Relaxed structures from a DFT study of gaseous MoOClI; name: chloroiodooxomolybdenum

They can include metastable forms and fragments. An ion may have rearranged or come apart. Learned potentials proposed many of the starting structures.

The neutral form of MoOClI (1 Cl, 1 I, 1 Mo and 1 O atoms, triplet), relaxed in ωB97X-D3(BJ):
4
pbc="F F F"
Mo -0.126 0.08 -0.148
O -0.46 0.697 -1.627
Cl -1.709 -0.068 1.469
I 2.295 -0.708 0.306

The cation of MoOClI (1 Cl, 1 I, 1 Mo and 1 O atoms, charge +1, doublet), relaxed in ωB97X-D3(BJ):
4
pbc="F F F"
Mo -0.23 -0.31 -0.287
O -0.381 0.8 -1.456
Cl -1.544 0.076 1.402
I 2.156 -0.566 0.34

The anion of MoOClI (1 Cl, 1 I, 1 Mo and 1 O atoms, charge -1, doublet), relaxed in ωB97X-D3(BJ):
4
pbc="F F F"
Mo -0.129 0.073 -0.136
O -0.489 0.588 -1.667
Cl -1.755 0.068 1.548
I 2.374 -0.729 0.255
